Relaxed structures from a DFT study of an N dangling bond (backed by two Si) near the interface of Si3N4 on the polar faces of GaN

They can include metastable forms and reference structures, such as a clean host or a free molecule. Learned potentials proposed many of the starting structures, and made any amorphous part.

A reaction's end (Ga75H22N146Si50, net moment 1 μB), relaxed in HSE06:
293
Lattice="11.4786 0 0 -0.4415 11.4701 0 -0.2932 -0.2245 23.9293" pbc="T T T"
H 7.27 10.297 0.023
N 10.174 1.224 0.443
N 0.035 6.632 0.539
N 9.195 4.402 0.672
N 7.002 1.964 0.814
N 3.847 2.717 0.836
N 0.768 3.567 0.832
N 6.139 4.98 0.758
N 10.546 9.635 0.823
N 4.31 11.088 0.774
N 1.697 0.436 0.922
N 3.061 5.778 0.884
N 8.312 7.356 0.928
N 5.27 8.079 0.9
N 2.168 8.862 0.854
N 7.427 10.4 1.012
Ga 8.75 2.494 1.245
Ga 9.238 10.972 1.331
Ga 6.538 0.268 1.447
Ga 0.405 1.689 1.373
Ga 5.7 3.174 1.407
Ga 10.959 4.876 1.412
Ga 4.759 6.261 1.416
Ga 1.786 7.031 1.37
Ga 10.138 7.838 1.36
Ga 0.844 10.177 1.44
Ga 3.396 0.908 1.468
Ga 2.588 4.084 1.466
Ga 7.855 5.558 1.45
Ga 3.923 9.339 1.497
Ga 7.006 8.613 1.562
N 0.355 1.746 3.348
N 8.803 2.504 3.267
N 10.971 4.833 3.334
N 10.109 7.845 3.321
N 9.223 10.939 3.309
N 6.538 0.193 3.401
N 3.486 0.95 3.416
N 5.659 3.261 3.368
N 2.574 4 3.409
N 7.881 5.548 3.373
N 4.821 6.316 3.386
N 1.695 7.09 3.357
N 3.914 9.364 3.417
N 0.818 10.121 3.396
N 7.008 8.611 3.466
Ga 1.688 0.457 3.991
Ga 10.093 1.238 3.999
Ga 7.018 1.995 3.954
Ga 3.908 2.737 4.032
Ga 0.806 3.512 4.001
Ga 9.216 4.266 3.979
Ga 6.108 5.029 4.018
Ga 3.028 5.805 3.98
Ga -0.049 6.6 4.02
Ga 8.354 7.331 4.019
Ga 2.129 8.858 4.033
Ga 10.529 9.645 3.99
Ga 7.459 10.426 4.011
Ga 5.234 8.082 4.059
Ga 4.352 11.156 4.062
N 7.009 1.985 5.928
N 9.217 4.273 5.931
N 3.024 5.804 5.946
N 10.528 9.645 5.946
N 1.69 0.458 5.965
N 10.094 1.222 5.961
N 3.904 2.743 5.981
N 0.81 3.511 5.956
N 6.118 5.031 5.96
N -0.065 6.581 5.965
N 8.344 7.342 5.959
N 5.229 8.094 5.993
N 2.133 8.872 5.978
N 7.455 10.412 5.962
N 4.346 11.157 6.004
Ga 6.562 0.208 6.6
Ga 3.448 0.965 6.623
Ga 0.381 1.731 6.625
Ga 8.763 2.492 6.585
Ga 5.676 3.242 6.59
Ga 2.579 4.023 6.6
Ga 10.98 4.787 6.592
Ga 7.886 5.55 6.563
Ga 4.785 6.297 6.598
Ga 1.714 7.082 6.596
Ga 10.103 7.875 6.604
Ga 7.005 8.623 6.578
Ga 3.898 9.369 6.616
Ga 0.81 10.151 6.621
Ga 9.216 10.91 6.615
N 8.757 2.495 8.537
N 5.667 3.234 8.541
N 10.991 4.788 8.542
N 7.879 5.562 8.5
N 4.787 6.285 8.544
N 1.716 7.085 8.537
N 6.995 8.625 8.521
N 6.548 0.193 8.561
N 3.446 0.964 8.578
N 0.388 1.726 8.596
N 2.577 4.017 8.557
N 10.108 7.901 8.553
N 3.892 9.354 8.553
N 0.815 10.146 8.592
N 9.213 10.907 8.574
Ga 9.204 4.298 9.126
Ga -0.055 6.598 9.139
Ga 8.333 7.351 9.12
Ga 5.233 8.078 9.139
Ga 10.085 1.226 9.194
Ga 6.992 1.977 9.187
Ga 3.897 2.748 9.214
Ga 0.833 3.513 9.239
Ga 6.127 5.014 9.154
Ga 3.013 5.797 9.198
Ga 2.132 8.857 9.22
Ga 7.442 10.395 9.189
Ga 4.319 11.139 9.176
Ga 1.706 0.44 9.28
Ga 10.545 9.677 9.284
N 9.197 4.335 11.049
N 8.34 7.372 11.034
N 10.061 1.24 11.133
N 6.138 4.979 11.104
N 3.002 5.8 11.143
N -0.064 6.631 11.057
N 5.241 8.041 11.075
N 4.277 11.087 11.112
N 6.989 1.958 11.154
N 3.893 2.754 11.169
N 0.827 3.526 11.234
N 2.141 8.829 11.177
N 7.426 10.39 11.159
N 1.715 0.423 11.26
N 10.55 9.738 11.317
Ga 10.957 4.863 11.649
Ga 6.473 0.154 11.715
Ga 8.77 2.56 11.694
Ga 7.869 5.616 11.709
Ga 4.795 6.245 11.703
Ga 10.086 7.892 11.73
Ga 6.993 8.581 11.7
Ga 3.927 9.275 11.744
Ga 0.35 1.71 11.844
Ga 5.663 3.213 11.773
Ga 1.67 7.048 11.813
Ga 3.487 0.959 11.858
Ga 2.602 4.05 11.921
Ga 9.124 10.998 11.864
Ga 0.925 10.101 12.005
H 3.743 1.112 13.442
H 0.21 1.52 13.388
N 6.103 0.008 13.549
N 8.94 2.945 13.545
N 10.791 5.19 13.582
N 8.076 5.76 13.622
N 5.01 6.086 13.598
N 9.982 7.804 13.625
N 6.971 8.264 13.586
N 1.388 7.126 13.735
N 4.049 8.667 13.736
N 2.943 4.273 13.798
N 9.021 -0.004 13.935
N 5.571 3.125 13.87
H -0.022 4.528 14.006
N 1.562 9.809 13.957
H 6.54 3.379 14.09
Si 9.15 4.564 14.073
Si 8.385 7.399 14.139
H 4.257 9.6 14.121
Si 5.484 7.596 14.187
Si -0.23 6.827 14.257
Si 4.545 4.637 14.358
H 0.451 2.655 14.463
Si 2.374 8.331 14.475
H 9.32 10.973 14.486
Si 5.604 1.334 14.58
Si 6.957 11.179 14.619
Si 8.836 1.714 14.709
N 0.552 3.397 15.157
N 7.257 1.371 15.283
Si 2.172 3.91 15.271
Si 0.893 10.592 15.251
N 1.526 0.797 15.507
N 9.203 4.321 15.74
N 10.672 10.649 15.663
N 3.363 2.742 15.846
N 8.444 7.828 15.843
N 4.654 0.466 15.898
N 10.101 1.838 15.898
N 5.681 7.641 15.897
N 6.582 10.167 15.918
N -0.402 6.775 16.004
N 4.694 4.83 16.089
Si 10.612 3.46 16.171
N 2.799 8.034 16.163
Si -0.101 0.803 16.271
Si 3.02 1.179 16.277
H 9.035 5.106 16.351
N 1.943 5.255 16.401
Si 7.026 8.579 16.427
Si 9.785 7.568 16.875
Si 4.371 7.923 16.895
N 1.273 10.011 16.893
Si 5.264 10.864 16.906
Si 4.526 3.34 16.982
H 6.407 2.052 17.058
Si 3.437 5.391 17.203
Si 0.486 5.754 17.15
Si -0.377 10.196 17.291
N 4.236 9.575 17.511
N 11.068 4.216 17.611
Si 2.506 9.156 17.581
N 5.683 2.356 17.713
H 6.813 6.043 17.845
N 2.587 1.353 17.924
N 10.241 8.916 17.881
N -0.151 0.317 17.982
N 9.402 6.431 18.09
N 4.058 6.696 18.098
N 7.07 8.765 18.142
N 6.828 0.119 18.158
N 3.492 4.002 18.203
H 2.024 0.618 18.323
N 0.603 6.77 18.576
H 8.748 2.143 18.725
Si 7.935 5.985 18.797
Si 2.673 2.723 18.941
Si 7.348 10.363 18.86
Si 5.898 1.28 19.142
N 9.674 2.207 19.133
Si 10.075 3.889 19.053
N 8.366 4.422 19.341
N 2.151 8.833 19.334
Si 10.384 0.67 19.42
Si 10.572 6.53 19.368
N 8.953 10.684 19.468
Si 10.063 9.314 19.572
Si 6.505 8.12 19.71
Si 4.278 6.276 19.818
Si 1.605 7.266 19.935
N 4.99 -0.065 19.953
N 1.305 3.025 19.976
N 3.831 2.292 20.111
N 10.943 4.993 20.068
N 5.433 4.906 20.173
N 7.512 6.862 20.242
N 2.562 5.86 20.27
N 9.906 7.806 20.312
N 4.901 7.919 20.266
N 6.641 9.75 20.308
N 0.047 9.889 20.271
N 6.404 2.479 20.356
Si 7.12 4.041 20.434
N 2.164 0.332 20.502
Si 1.742 10.09 20.549
Si 1.13 4.655 20.611
Si 3.793 0.737 20.802
Si 4.904 3.367 20.751
Si 4.791 9.739 20.796
N 11.009 0.881 21.122
Si 1.132 1.58 21.053
N 0.695 7.376 21.546
Si 8.7 7.377 21.464
H 0.114 8.207 21.476
N 3.155 9.891 21.653
Si 7.268 10.086 21.908
N 8.381 0.266 22.149
N 7.373 4.296 22.17
N 0.777 4.827 22.321
N 9.554 6.024 22.35
N 8.198 8.735 22.322
N 4.523 3.631 22.41
N 5.54 10.144 22.396
H 7.584 0.816 22.483
N 4.087 0.938 22.478
Si 9.83 1.225 22.49
N 1.678 2.287 22.54
N 10.137 3.01 22.511
H 0.352 10.194 22.534
H 5.5 6.114 22.56
Si -0.163 6.233 22.644
Si 8.982 4.386 22.826
Si 5.794 4.716 22.936
Si 3.434 2.402 23.045
Si 0.386 3.344 23.038
H 0.655 10.69 23.018
Si 4.064 10.825 22.952
H 10.212 9.408 23.734
H 7.972 7.294 23.848
H 5.017 7.91 23.812
H 1.911 8.656 23.764

A reaction's end (Ga75H22N146Si50, net moment 1 μB), relaxed in HSE06:
293
Lattice="11.4786 0 0 -0.4415 11.4701 0 -0.2932 -0.2245 23.9293" pbc="T T T"
H 7.239 10.292 0.01
N 10.178 1.219 0.42
N 0.035 6.633 0.519
N 9.18 4.408 0.668
N 6.987 1.965 0.793
N 3.83 2.715 0.824
N 0.756 3.57 0.821
N 6.13 4.982 0.751
N 2.169 8.863 0.818
N 10.539 9.638 0.771
N 4.297 11.086 0.764
N 1.687 0.444 0.857
N 3.058 5.779 0.862
N 8.302 7.362 0.913
N 5.263 8.078 0.887
N 7.414 10.399 0.997
Ga 8.729 2.503 1.252
Ga 10.13 7.832 1.343
Ga 9.222 10.974 1.318
Ga 6.543 0.273 1.449
Ga 0.328 1.743 1.397
Ga 5.7 3.181 1.407
Ga 10.941 4.888 1.409
Ga 4.753 6.261 1.415
Ga 1.779 7.023 1.36
Ga 0.822 10.116 1.416
Ga 3.454 0.925 1.484
Ga 2.578 4.095 1.462
Ga 7.846 5.566 1.451
Ga 3.924 9.332 1.491
Ga 6.997 8.612 1.56
N 0.362 1.733 3.329
N 8.793 2.508 3.267
N 10.966 4.831 3.33
N 1.689 7.096 3.341
N 10.107 7.851 3.303
N 0.817 10.143 3.343
N 9.216 10.939 3.293
N 6.527 0.198 3.396
N 3.461 0.945 3.397
N 5.648 3.26 3.362
N 2.565 4.003 3.399
N 7.873 5.553 3.369
N 4.812 6.317 3.38
N 3.907 9.366 3.405
N 6.999 8.614 3.46
Ga 1.679 0.455 4.025
Ga 10.079 1.236 3.995
Ga 7.01 1.998 3.965
Ga 3.898 2.744 4.034
Ga 0.799 3.518 4.005
Ga 9.207 4.271 3.984
Ga 6.103 5.031 4.021
Ga 3.022 5.81 3.983
Ga -0.055 6.601 4.014
Ga 8.35 7.337 4.017
Ga 2.124 8.861 4.024
Ga 10.521 9.648 3.98
Ga 7.452 10.427 4.013
Ga 5.229 8.081 4.06
Ga 4.347 11.152 4.062
N 7.004 1.986 5.933
N 9.213 4.276 5.934
N 3.02 5.804 5.944
N 10.532 9.647 5.934
N 1.688 0.457 5.971
N 10.094 1.223 5.953
N 3.9 2.741 5.976
N 0.808 3.508 5.953
N 6.113 5.033 5.96
N -0.066 6.582 5.958
N 8.341 7.344 5.956
N 5.224 8.096 5.99
N 2.127 8.877 5.965
N 7.452 10.413 5.961
N 4.34 11.16 5.998
Ga 6.559 0.208 6.605
Ga 3.449 0.966 6.633
Ga 0.375 1.733 6.634
Ga 8.761 2.494 6.586
Ga 5.673 3.245 6.596
Ga 2.575 4.024 6.604
Ga 10.977 4.789 6.593
Ga 7.883 5.553 6.567
Ga 4.782 6.299 6.601
Ga 1.709 7.084 6.594
Ga 10.102 7.875 6.601
Ga 7.003 8.623 6.58
Ga 3.893 9.37 6.615
Ga 0.807 10.147 6.632
Ga 9.215 10.911 6.612
N 8.757 2.496 8.539
N 5.665 3.237 8.546
N 10.992 4.79 8.545
N 7.878 5.565 8.504
N 4.786 6.288 8.547
N 1.716 7.088 8.535
N 6.995 8.626 8.523
N 6.545 0.193 8.565
N 3.446 0.966 8.583
N 0.388 1.727 8.602
N 2.577 4.018 8.56
N 10.108 7.903 8.55
N 3.891 9.356 8.553
N 0.817 10.148 8.598
N 9.214 10.908 8.572
Ga 9.204 4.299 9.128
Ga -0.055 6.601 9.139
Ga 8.334 7.353 9.122
Ga 5.234 8.08 9.142
Ga 10.084 1.227 9.196
Ga 6.992 1.978 9.188
Ga 3.897 2.751 9.22
Ga 0.832 3.514 9.243
Ga 6.127 5.017 9.158
Ga 3.012 5.8 9.2
Ga 2.133 8.857 9.224
Ga 7.443 10.395 9.189
Ga 4.319 11.139 9.181
Ga 1.706 0.443 9.289
Ga 10.544 9.677 9.286
N 8.344 7.374 11.038
N 10.064 1.24 11.136
N 9.199 4.337 11.053
N 6.142 4.981 11.109
N 3.005 5.801 11.146
N -0.06 6.632 11.059
N 5.247 8.042 11.08
N 4.28 11.087 11.118
N 6.993 1.958 11.157
N 3.897 2.755 11.175
N 0.83 3.527 11.24
N 2.147 8.829 11.181
N 7.431 10.39 11.16
N 1.722 0.427 11.273
N 10.555 9.74 11.32
Ga 10.96 4.865 11.649
Ga 6.479 0.153 11.714
Ga 8.774 2.561 11.696
Ga 7.872 5.619 11.713
Ga 4.798 6.246 11.705
Ga 10.091 7.894 11.731
Ga 6.999 8.582 11.704
Ga 3.932 9.275 11.748
Ga 0.352 1.711 11.848
Ga 5.669 3.216 11.773
Ga 1.674 7.048 11.815
Ga 3.497 0.961 11.86
Ga 2.604 4.051 11.921
Ga 9.129 10.997 11.862
Ga 0.929 10.101 12.005
H 0.205 1.524 13.393
N 6.106 -0.004 13.548
H 3.792 1.127 13.452
N 8.943 2.945 13.549
N 10.796 5.191 13.586
N 8.084 5.766 13.631
N 5.015 6.086 13.602
N 9.993 7.807 13.629
N 6.981 8.267 13.595
N 1.397 7.123 13.74
N 4.058 8.664 13.744
N 2.95 4.268 13.8
N 9.021 -0.003 13.941
N 5.577 3.124 13.87
H -0.015 4.529 14.004
N 1.574 9.807 13.959
H 6.546 3.374 14.092
Si 9.155 4.565 14.075
Si 8.399 7.404 14.146
H 4.266 9.598 14.125
Si 5.494 7.594 14.191
Si -0.222 6.827 14.259
Si 4.554 4.634 14.355
H 0.454 2.653 14.455
Si 2.383 8.328 14.478
H 9.32 10.971 14.484
Si 5.592 1.326 14.568
Si 6.957 11.177 14.621
Si 8.833 1.711 14.711
N 0.558 3.389 15.157
Si 0.904 10.59 15.248
N 7.251 1.369 15.282
Si 2.179 3.902 15.269
N 1.528 0.797 15.504
N 9.208 4.318 15.742
N 10.679 10.639 15.666
N 3.369 2.733 15.847
N 4.656 0.454 15.9
N 10.102 1.83 15.903
N 5.693 7.636 15.903
N 8.467 7.846 15.853
N 6.588 10.166 15.923
N -0.391 6.775 16.009
N 4.704 4.822 16.088
Si 10.616 3.452 16.165
N 2.806 8.032 16.169
Si -0.096 0.798 16.265
Si 3.025 1.17 16.276
H 9.052 5.107 16.353
N 1.951 5.243 16.403
Si 7.036 8.579 16.429
Si 9.805 7.573 16.889
Si 4.379 7.92 16.896
N 1.291 10.022 16.89
Si 5.271 10.857 16.908
Si 4.536 3.331 16.977
H 6.404 2.03 17.05
Si 0.492 5.742 17.146
Si 3.447 5.385 17.2
Si -0.362 10.191 17.285
N 4.247 9.569 17.52
N 11.069 4.206 17.607
Si 2.514 9.155 17.586
N 5.688 2.341 17.711
H 6.81 6.046 17.839
N 2.591 1.347 17.923
N 10.305 8.906 17.925
N -0.142 0.307 17.988
N 9.401 6.425 18.084
N 4.064 6.69 18.097
N 7.084 8.759 18.145
N 6.845 0.11 18.167
N 3.506 3.994 18.202
H 2.03 0.612 18.324
H 8.743 2.141 18.64
N 0.604 6.739 18.578
Si 7.931 5.988 18.791
Si 2.68 2.722 18.93
Si 7.367 10.351 18.865
Si 10.06 3.885 19.039
Si 5.909 1.268 19.141
N 9.645 2.203 19.102
N 8.355 4.422 19.333
N 2.114 8.836 19.321
Si 10.361 0.679 19.392
Si 10.57 6.506 19.367
N 8.977 10.665 19.482
Si 10.108 9.29 19.622
Si 6.504 8.117 19.708
Si 4.277 6.271 19.814
N 4.982 -0.071 19.95
Si 1.606 7.256 19.921
N 1.308 3.028 19.961
N 3.808 2.285 20.126
N 10.932 4.971 20.068
N 5.427 4.898 20.17
N 7.5 6.854 20.243
N 2.565 5.853 20.26
N 9.898 7.769 20.307
N 4.897 7.919 20.263
N 6.641 9.747 20.306
N 6.395 2.475 20.354
Si 7.109 4.042 20.427
N 2.137 0.309 20.496
Si 1.127 4.656 20.599
N -0.025 9.883 20.571
Si 1.72 10.051 20.554
Si 4.896 3.358 20.744
Si 3.77 0.72 20.79
Si 4.788 9.733 20.787
Si 1.125 1.598 21.02
N 10.99 0.931 21.106
H -0.382 10.706 21.067
N 0.699 7.35 21.532
Si 8.696 7.368 21.459
H 0.146 8.204 21.481
N 3.141 9.883 21.656
Si 7.27 10.089 21.901
N 8.37 0.277 22.134
N 7.359 4.299 22.163
N 0.779 4.812 22.31
N 9.547 6.02 22.347
N 8.209 8.742 22.309
N 4.516 3.626 22.403
N 5.536 10.141 22.389
H 7.568 0.823 22.465
N 4.051 0.923 22.474
Si 9.811 1.249 22.478
N 1.651 2.252 22.545
N 10.114 3.026 22.507
H 5.48 6.111 22.55
Si -0.164 6.224 22.628
Si 8.964 4.394 22.825
Si 5.786 4.718 22.93
Si 4.063 10.818 22.941
Si 3.433 2.407 23.03
Si 0.361 3.341 23.026
H 1.93 8.628 23.727
H 10.168 9.391 23.682
H 1.431 0.299 23.772
H 7.955 7.297 23.833
H 5.012 7.904 23.799
